Relaxed structures from a DFT study of Ta(CH2)(CH3)2Cl2 adsorbed on Al-terminated Al3Ta(110)

They can include metastable forms and reference structures, such as a clean host or a free molecule. Learned potentials proposed many of the starting structures, and made any amorphous part.

A slab (Al66C3Cl2H8Ta19), relaxed in rev-vdW-DF2 with the first 48 atoms held:
98
Lattice="10.8783 0 0 -2.7196 12.8247 0 0 0 25" pbc="T T F"
Al 1.36 2.138 6
Al 4.079 2.138 6
Al 6.799 2.138 6
Al 9.518 2.138 6
Al -1.36 6.412 6
Al 1.36 6.412 6
Al 4.079 6.412 6
Al 6.799 6.412 6
Al -1.36 10.687 6
Al 1.36 10.687 6
Al 4.079 10.687 6
Al 6.799 10.687 6
Al 0 0 7.36
Ta 2.72 0 7.36
Al 5.439 0 7.36
Ta 8.159 0 7.36
Ta 0 4.275 7.36
Al 2.72 4.275 7.36
Ta 5.439 4.275 7.36
Al 8.159 4.275 7.36
Al 0 8.55 7.36
Ta 2.72 8.55 7.36
Al 5.439 8.55 7.36
Ta 8.159 8.55 7.36
Al 1.36 2.138 8.72
Al 4.079 2.138 8.72
Al 6.799 2.138 8.72
Al 9.518 2.138 8.72
Al -1.36 6.412 8.72
Al 1.36 6.412 8.72
Al 4.079 6.412 8.72
Al 6.799 6.412 8.72
Al -1.36 10.687 8.72
Al 1.36 10.687 8.72
Al 4.079 10.687 8.72
Al 6.799 10.687 8.72
Ta 0 0 10.079
Al 2.72 0 10.079
Ta 5.439 0 10.079
Al 8.159 0 10.079
Al 0 4.275 10.079
Ta 2.72 4.275 10.079
Al 5.439 4.275 10.079
Ta 8.159 4.275 10.079
Ta 0 8.55 10.079
Al 2.72 8.55 10.079
Ta 5.439 8.55 10.079
Al 8.159 8.55 10.079
Al 1.363 2.127 11.44
Al 4.082 2.127 11.444
Al 6.797 2.144 11.38
Al 9.52 2.145 11.399
Al -1.355 6.421 11.417
Al 1.36 6.412 11.418
Al 4.078 6.405 11.416
Al 6.801 6.416 11.413
Al -1.36 10.698 11.425
Al 1.355 10.694 11.429
Al 4.077 10.682 11.394
Al 6.8 10.684 11.383
Ta 8.152 0 12.773
Ta 0.006 4.262 12.786
Ta 5.457 4.264 12.771
Ta 2.719 8.563 12.79
Ta 8.15 8.574 12.772
Ta -0.013 12.819 12.828
Al 5.437 0.007 12.947
Al 2.73 4.228 13.036
Al 8.172 4.309 12.986
Al 5.435 8.523 12.984
Al 8.141 12.812 12.952
Al -0.008 8.597 13.052
Al 9.518 2.144 14.019
Al 6.853 2.165 13.995
Al 4.094 10.678 14.014
Al 6.761 10.67 14.004
Al -1.357 6.425 14.055
Al 1.362 6.416 14.055
Al 4.084 6.41 14.057
Al 6.804 6.417 14.05
Al -1.407 10.712 14.133
Al 1.367 2.107 14.185
Al 4.174 2.153 14.183
Al 1.38 10.702 14.16
Ta 2.816 0.294 15.884
H 1.204 3.191 15.912
H 5.519 0.902 16.08
C 4.534 1.396 16.121
Cl -1.859 11.209 16.301
C 1.488 2.209 16.362
Cl 1.478 11.03 16.459
H 0.594 1.875 16.905
H 4.548 2.181 16.896
H 2.245 2.522 17.098
C 2.327 0.211 18.073
H 1.265 0.351 18.322
H -0.083 12.06 18.476
H 2.907 0.992 18.591

A slab (Al66C3Cl2H8Ta19), relaxed in rev-vdW-DF2 with the first 48 atoms held:
98
Lattice="10.8783 0 0 -2.7196 12.8247 0 0 0 25" pbc="T T F"
Al 1.36 2.138 6
Al 4.079 2.138 6
Al 6.799 2.138 6
Al 9.518 2.138 6
Al -1.36 6.412 6
Al 1.36 6.412 6
Al 4.079 6.412 6
Al 6.799 6.412 6
Al -1.36 10.687 6
Al 1.36 10.687 6
Al 4.079 10.687 6
Al 6.799 10.687 6
Al 0 0 7.36
Ta 2.72 0 7.36
Al 5.439 0 7.36
Ta 8.159 0 7.36
Ta 0 4.275 7.36
Al 2.72 4.275 7.36
Ta 5.439 4.275 7.36
Al 8.159 4.275 7.36
Al 0 8.55 7.36
Ta 2.72 8.55 7.36
Al 5.439 8.55 7.36
Ta 8.159 8.55 7.36
Al 1.36 2.138 8.72
Al 4.079 2.138 8.72
Al 6.799 2.138 8.72
Al 9.518 2.138 8.72
Al -1.36 6.412 8.72
Al 1.36 6.412 8.72
Al 4.079 6.412 8.72
Al 6.799 6.412 8.72
Al -1.36 10.687 8.72
Al 1.36 10.687 8.72
Al 4.079 10.687 8.72
Al 6.799 10.687 8.72
Ta 0 0 10.079
Al 2.72 0 10.079
Ta 5.439 0 10.079
Al 8.159 0 10.079
Al 0 4.275 10.079
Ta 2.72 4.275 10.079
Al 5.439 4.275 10.079
Ta 8.159 4.275 10.079
Ta 0 8.55 10.079
Al 2.72 8.55 10.079
Ta 5.439 8.55 10.079
Al 8.159 8.55 10.079
Al 1.36 2.147 11.424
Al 4.078 2.134 11.385
Al 6.801 2.133 11.393
Al 9.523 2.145 11.43
Al 1.357 6.401 11.44
Al 4.079 6.42 11.399
Al 6.802 6.419 11.382
Al 9.516 6.403 11.442
Al -1.361 10.686 11.419
Al 1.36 10.68 11.414
Al 4.078 10.688 11.414
Al 6.797 10.697 11.416
Ta 2.73 0.011 12.78
Ta 8.156 0.025 12.782
Ta 0.014 4.269 12.827
Ta 5.445 4.275 12.772
Ta 2.717 8.53 12.78
Ta 8.141 8.547 12.777
Al 8.16 4.286 12.945
Al 2.737 4.258 12.951
Al -0.012 8.504 13.035
Al 5.428 8.583 12.986
Al 2.725 12.799 12.983
Al 0.007 0.045 13.053
Al 4.117 2.118 14.005
Al 6.786 2.131 14.015
Al 4.078 6.418 14.02
Al 6.745 6.439 13.997
Al 1.406 2.159 14.132
Al -1.364 10.693 14.058
Al 1.35 10.685 14.052
Al 4.077 10.691 14.053
Al 6.801 10.698 14.056
Al 9.497 2.155 14.162
Al 1.354 6.382 14.185
Al 9.425 6.428 14.182
Ta -0.093 4.569 15.884
H 1.478 7.486 15.905
H 8.078 5.161 16.07
C 9.06 5.661 16.117
Cl 1.877 2.661 16.294
C 1.211 6.502 16.359
Cl 9.419 2.474 16.464
H 2.106 6.188 16.912
H 9.038 6.446 16.892
H 0.442 6.804 17.087
C 0.418 4.489 18.067
H 1.483 4.63 18.303
H 0.113 3.514 18.476
H -0.154 5.272 18.593

A slab (Al66C3Cl2H8Ta19), relaxed in rev-vdW-DF2 with the first 48 atoms held:
98
Lattice="10.8783 0 0 -2.7196 12.8247 0 0 0 25" pbc="T T F"
Al 1.36 2.138 6
Al 4.079 2.138 6
Al 6.799 2.138 6
Al 9.518 2.138 6
Al -1.36 6.412 6
Al 1.36 6.412 6
Al 4.079 6.412 6
Al 6.799 6.412 6
Al -1.36 10.687 6
Al 1.36 10.687 6
Al 4.079 10.687 6
Al 6.799 10.687 6
Al 0 0 7.36
Ta 2.72 0 7.36
Al 5.439 0 7.36
Ta 8.159 0 7.36
Ta 0 4.275 7.36
Al 2.72 4.275 7.36
Ta 5.439 4.275 7.36
Al 8.159 4.275 7.36
Al 0 8.55 7.36
Ta 2.72 8.55 7.36
Al 5.439 8.55 7.36
Ta 8.159 8.55 7.36
Al 1.36 2.138 8.72
Al 4.079 2.138 8.72
Al 6.799 2.138 8.72
Al 9.518 2.138 8.72
Al -1.36 6.412 8.72
Al 1.36 6.412 8.72
Al 4.079 6.412 8.72
Al 6.799 6.412 8.72
Al -1.36 10.687 8.72
Al 1.36 10.687 8.72
Al 4.079 10.687 8.72
Al 6.799 10.687 8.72
Ta 0 0 10.079
Al 2.72 0 10.079
Ta 5.439 0 10.079
Al 8.159 0 10.079
Al 0 4.275 10.079
Ta 2.72 4.275 10.079
Al 5.439 4.275 10.079
Ta 8.159 4.275 10.079
Ta 0 8.55 10.079
Al 2.72 8.55 10.079
Ta 5.439 8.55 10.079
Al 8.159 8.55 10.079
Al 1.358 2.138 11.416
Al 4.077 2.131 11.418
Al 6.798 2.131 11.415
Al 9.516 2.142 11.414
Al 1.365 6.408 11.432
Al 4.088 6.422 11.398
Al 9.514 6.409 11.409
Al -1.352 10.692 11.395
Al 1.359 10.683 11.437
Al 4.071 10.686 11.416
Al 6.809 10.695 11.377
Al 6.79 6.414 11.459
Ta -0.018 4.285 12.789
Ta 5.428 4.254 12.754
Ta 2.739 8.537 12.797
Ta 8.165 8.557 12.761
Ta 0.001 12.807 12.799
Ta 5.449 12.792 12.779
Al 5.468 8.604 12.873
Al 0.01 0.028 12.977
Al 2.705 4.27 13.012
Al 8.131 4.287 13.04
Al 0.003 8.54 12.97
Al 2.715 12.773 13.055
Al 9.508 2.136 14.047
Al 4.122 6.354 14.044
Al 9.484 6.426 14.041
Al -1.357 10.687 14.011
Al 6.854 10.703 13.993
Al 1.36 2.139 14.064
Al 4.086 2.129 14.061
Al 6.792 2.124 14.052
Al 1.318 6.41 14.155
Al 6.753 6.473 14.206
Al 1.341 10.617 14.181
Al 4.127 10.706 14.158
C 5.213 7.094 15.58
Ta 3.238 8.486 15.645
H 5.643 8.1 15.767
H 4.331 11.599 16
C 4.31 10.529 16.322
Cl 1.732 6.562 16.427
Cl 1.225 9.882 16.449
H 5.305 6.484 16.492
H 5.337 10.315 16.655
H 3.66 10.578 17.205
C 3.817 8.201 17.814
H 3.791 7.142 18.108
H 4.811 8.6 18.066
H 3.07 8.739 18.427

A slab (Al66C3Cl2H8Ta19), relaxed in rev-vdW-DF2 with the first 48 atoms held:
98
Lattice="10.8783 0 0 -2.7196 12.8247 0 0 0 25" pbc="T T F"
Al 1.36 2.138 6
Al 4.079 2.138 6
Al 6.799 2.138 6
Al 9.518 2.138 6
Al -1.36 6.412 6
Al 1.36 6.412 6
Al 4.079 6.412 6
Al 6.799 6.412 6
Al -1.36 10.687 6
Al 1.36 10.687 6
Al 4.079 10.687 6
Al 6.799 10.687 6
Al 0 0 7.36
Ta 2.72 0 7.36
Al 5.439 0 7.36
Ta 8.159 0 7.36
Ta 0 4.275 7.36
Al 2.72 4.275 7.36
Ta 5.439 4.275 7.36
Al 8.159 4.275 7.36
Al 0 8.55 7.36
Ta 2.72 8.55 7.36
Al 5.439 8.55 7.36
Ta 8.159 8.55 7.36
Al 1.36 2.138 8.72
Al 4.079 2.138 8.72
Al 6.799 2.138 8.72
Al 9.518 2.138 8.72
Al -1.36 6.412 8.72
Al 1.36 6.412 8.72
Al 4.079 6.412 8.72
Al 6.799 6.412 8.72
Al -1.36 10.687 8.72
Al 1.36 10.687 8.72
Al 4.079 10.687 8.72
Al 6.799 10.687 8.72
Ta 0 0 10.079
Al 2.72 0 10.079
Ta 5.439 0 10.079
Al 8.159 0 10.079
Al 0 4.275 10.079
Ta 2.72 4.275 10.079
Al 5.439 4.275 10.079
Ta 8.159 4.275 10.079
Ta 0 8.55 10.079
Al 2.72 8.55 10.079
Ta 5.439 8.55 10.079
Al 8.159 8.55 10.079
Al 1.363 2.139 11.402
Al 6.792 2.128 11.404
Al 9.514 2.136 11.444
Al -1.356 6.409 11.418
Al 1.362 6.407 11.416
Al 4.081 6.421 11.412
Al 6.801 6.421 11.415
Al -1.365 10.683 11.397
Al 1.353 10.682 11.377
Al 4.086 10.692 11.408
Al 6.797 10.691 11.441
Al 4.088 2.139 11.463
Ta 5.445 4.309 12.742
Ta 8.144 0 12.788
Ta 0.014 4.249 12.797
Ta 2.711 8.584 12.776
Ta 8.165 8.564 12.802
Ta 0.001 12.815 12.768
Al 2.707 12.78 12.877
Al 2.749 4.27 13.04
Al 8.169 4.3 13.007
Al -0.002 8.523 12.979
Al -2.72 12.821 12.966
Al 5.45 8.602 13.054
Al 1.405 2.126 14.022
Al -1.355 10.684 14.016
Al 1.319 10.671 14.005
Al 6.749 2.244 14.054
Al -1.351 6.415 14.068
Al 1.371 6.413 14.052
Al 4.081 6.433 14.05
Al 6.789 6.427 14.059
Al 4.056 10.669 14.118
Al 4.134 2.093 14.217
Al 9.492 2.11 14.207
Al 6.824 10.759 14.193
C 5.688 1.52 15.617
Ta 7.808 0.333 15.662
H 5.205 0.561 15.865
H 10.184 2.625 16.028
C 9.33 2.001 16.392
Cl 3.711 11.055 16.356
Cl 6.943 11.501 16.434
H 5.609 2.201 16.48
H 8.684 2.734 16.893
H 9.828 1.372 17.145
C 7.346 0.693 17.845
H 6.376 0.258 18.124
H 7.332 1.755 18.132
H 8.126 0.19 18.445

A slab (Al66C3Cl2H8Ta19), relaxed in rev-vdW-DF2 with the first 48 atoms held:
98
Lattice="10.8783 0 0 -2.7196 12.8247 0 0 0 25" pbc="T T F"
Al 1.36 2.138 6
Al 4.079 2.138 6
Al 6.799 2.138 6
Al 9.518 2.138 6
Al -1.36 6.412 6
Al 1.36 6.412 6
Al 4.079 6.412 6
Al 6.799 6.412 6
Al -1.36 10.687 6
Al 1.36 10.687 6
Al 4.079 10.687 6
Al 6.799 10.687 6
Al 0 0 7.36
Ta 2.72 0 7.36
Al 5.439 0 7.36
Ta 8.159 0 7.36
Ta 0 4.275 7.36
Al 2.72 4.275 7.36
Ta 5.439 4.275 7.36
Al 8.159 4.275 7.36
Al 0 8.55 7.36
Ta 2.72 8.55 7.36
Al 5.439 8.55 7.36
Ta 8.159 8.55 7.36
Al 1.36 2.138 8.72
Al 4.079 2.138 8.72
Al 6.799 2.138 8.72
Al 9.518 2.138 8.72
Al -1.36 6.412 8.72
Al 1.36 6.412 8.72
Al 4.079 6.412 8.72
Al 6.799 6.412 8.72
Al -1.36 10.687 8.72
Al 1.36 10.687 8.72
Al 4.079 10.687 8.72
Al 6.799 10.687 8.72
Ta 0 0 10.079
Al 2.72 0 10.079
Ta 5.439 0 10.079
Al 8.159 0 10.079
Al 0 4.275 10.079
Ta 2.72 4.275 10.079
Al 5.439 4.275 10.079
Ta 8.159 4.275 10.079
Ta 0 8.55 10.079
Al 2.72 8.55 10.079
Ta 5.439 8.55 10.079
Al 8.159 8.55 10.079
Al 1.355 2.143 11.414
Al 4.073 2.137 11.405
Al 6.799 2.137 11.433
Al 9.525 2.141 11.42
Al -1.356 6.417 11.419
Al 1.359 6.407 11.379
Al 4.08 6.407 11.398
Al -1.359 10.679 11.416
Al 1.362 10.691 11.415
Al 4.082 10.689 11.415
Al 6.799 10.676 11.416
Al 6.799 6.418 11.453
Ta 5.42 4.274 12.748
Ta 0.018 4.306 12.848
Ta 8.166 8.535 12.784
Ta 2.729 8.553 12.784
Ta -0.005 12.817 12.796
Ta 5.438 12.821 12.773
Al 8.131 4.273 12.877
Al 5.44 0.01 13.031
Al 2.736 4.263 12.958
Al 5.454 8.522 13.039
Al 0.004 8.553 12.982
Al 8.16 12.792 12.969
Al 1.381 2.115 14.047
Al 4.061 2.173 14.032
Al 1.429 6.438 13.979
Al 4.095 6.38 14.022
Al 9.439 2.039 14.055
Al 9.491 6.459 14.141
Al -1.371 10.665 14.061
Al 1.364 10.683 14.054
Al 4.096 10.695 14.052
Al 6.8 10.673 14.06
Al 6.788 2.165 14.173
Al 6.813 6.364 14.238
H 0.214 4.291 14.925
C -0.2 3.221 15.136
Ta 8.648 4.231 15.588
H -0.855 7.248 15.957
H 0.357 2.953 16.054
C -0.962 6.171 16.25
Cl 6.934 2.514 16.448
H 0.058 5.827 16.483
Cl 6.797 5.867 16.542
H 9.349 6.265 17.185
C 9.337 3.791 17.662
H 9.39 2.699 17.804
H -0.566 4.222 17.933
H 8.583 4.183 18.366
